Relaxed crystal structures

NiScTe (Pnma), relaxed in r2SCAN:
{"group": "Pnma", "cell": {"a": 6.747, "b": 4.023, "c": 7.961}, "sites": [["Sc", "4c", 0.0074, 0.25, 0.6773], ["Ni", "4c", 0.1919, 0.25, 0.0951], ["Te", "4c", 0.798, 0.25, 0.0987]]}

CoScTe (Pnma), relaxed in r2SCAN:
{"group": "Pnma", "cell": {"a": 6.693, "b": 4.167, "c": 7.586}, "sites": [["Sc", "4c", 0.0001, 0.25, 0.6791], ["Co", "4c", 0.2085, 0.25, 0.082], ["Te", "4c", 0.8106, 0.25, 0.101]]}

Rh2Te (Pnma), relaxed in r2SCAN:
{"group": "Pnma", "cell": {"a": 6.725, "b": 3.837, "c": 7.835}, "sites": [["Rh", "4c", 0.0357, 0.25, 0.6551], ["Rh", "4c", 0.1303, 0.25, 0.0766], ["Te", "4c", 0.7471, 0.25, 0.1217]]}

LuAsTe (Pnma), relaxed in r2SCAN:
{"group": "Pnma", "cell": {"a": 7.42, "b": 4.009, "c": 9.755}, "sites": [["Lu", "4c", 0.234, 0.25, 0.3413], ["As", "4c", 0.098, 0.25, 0.0399], ["Te", "4c", 0.0822, 0.25, 0.6488]]}

ZrGeTe (Pnma), relaxed in r2SCAN:
{"group": "Pnma", "cell": {"a": 7.312, "b": 3.884, "c": 9.28}, "sites": [["Zr", "4c", 0.2399, 0.25, 0.3394], ["Ge", "4c", 0.1008, 0.25, 0.04], ["Te", "4c", 0.0761, 0.25, 0.6433]]}

YSiTe (Pnma), relaxed in r2SCAN:
{"group": "Pnma", "cell": {"a": 7.55, "b": 3.972, "c": 10.154}, "sites": [["Y", "4c", 0.2288, 0.25, 0.3438], ["Si", "4c", 0.085, 0.25, 0.0146], ["Te", "4c", 0.0945, 0.25, 0.6489]]}

ZrAsTe (Pnma), relaxed in r2SCAN:
{"group": "Pnma", "cell": {"a": 7.466, "b": 3.978, "c": 9.086}, "sites": [["Zr", "4c", 0.2555, 0.25, 0.352], ["As", "4c", 0.1112, 0.25, 0.0474], ["Te", "4c", 0.0633, 0.25, 0.6484]]}

CeAsTe (Pnma), relaxed in r2SCAN:
{"group": "Pnma", "cell": {"a": 7.844, "b": 4.165, "c": 10.285}, "sites": [["Ce", "4c", 0.2253, 0.25, 0.3443], ["As", "4c", 0.0879, 0.25, 0.0388], ["Te", "4c", 0.0893, 0.25, 0.6514]]}

PdRhTe (Pnma), relaxed in r2SCAN:
{"group": "Pnma", "cell": {"a": 8.92, "b": 3.936, "c": 6.232}, "sites": [["Rh", "4c", 0.1204, 0.25, 0.0172], ["Pd", "4c", 0.4283, 0.25, 0.8471], ["Te", "4c", 0.3558, 0.25, 0.2572]]}

LaIrTe (Pnma), no spin, relaxed in r2SCAN:
{"group": "Pnma", "cell": {"a": 8.425, "b": 4.588, "c": 7.709}, "sites": [["La", "4c", -0.0071, 0.25, 0.7209], ["Ir", "4c", 0.2618, 0.25, 0.0693], ["Te", "4c", 0.7809, 0.25, 0.0885]]}

NiPtTe (Pnma), relaxed in r2SCAN:
{"group": "Pnma", "cell": {"a": 8.376, "b": 3.807, "c": 6.255}, "sites": [["Ni", "4c", 0.1038, 0.25, 0.0092], ["Pt", "4c", 0.413, 0.25, 0.8454], ["Te", "4c", 0.3405, 0.25, 0.2586]]}

YSbTe (Pnma), relaxed in r2SCAN:
{"group": "Pnma", "cell": {"a": 7.851, "b": 4.229, "c": 10.312}, "sites": [["Y", "4c", 0.224, 0.25, 0.3392], ["Sb", "4c", 0.1118, 0.25, 0.0427], ["Te", "4c", 0.0779, 0.25, 0.6529]]}
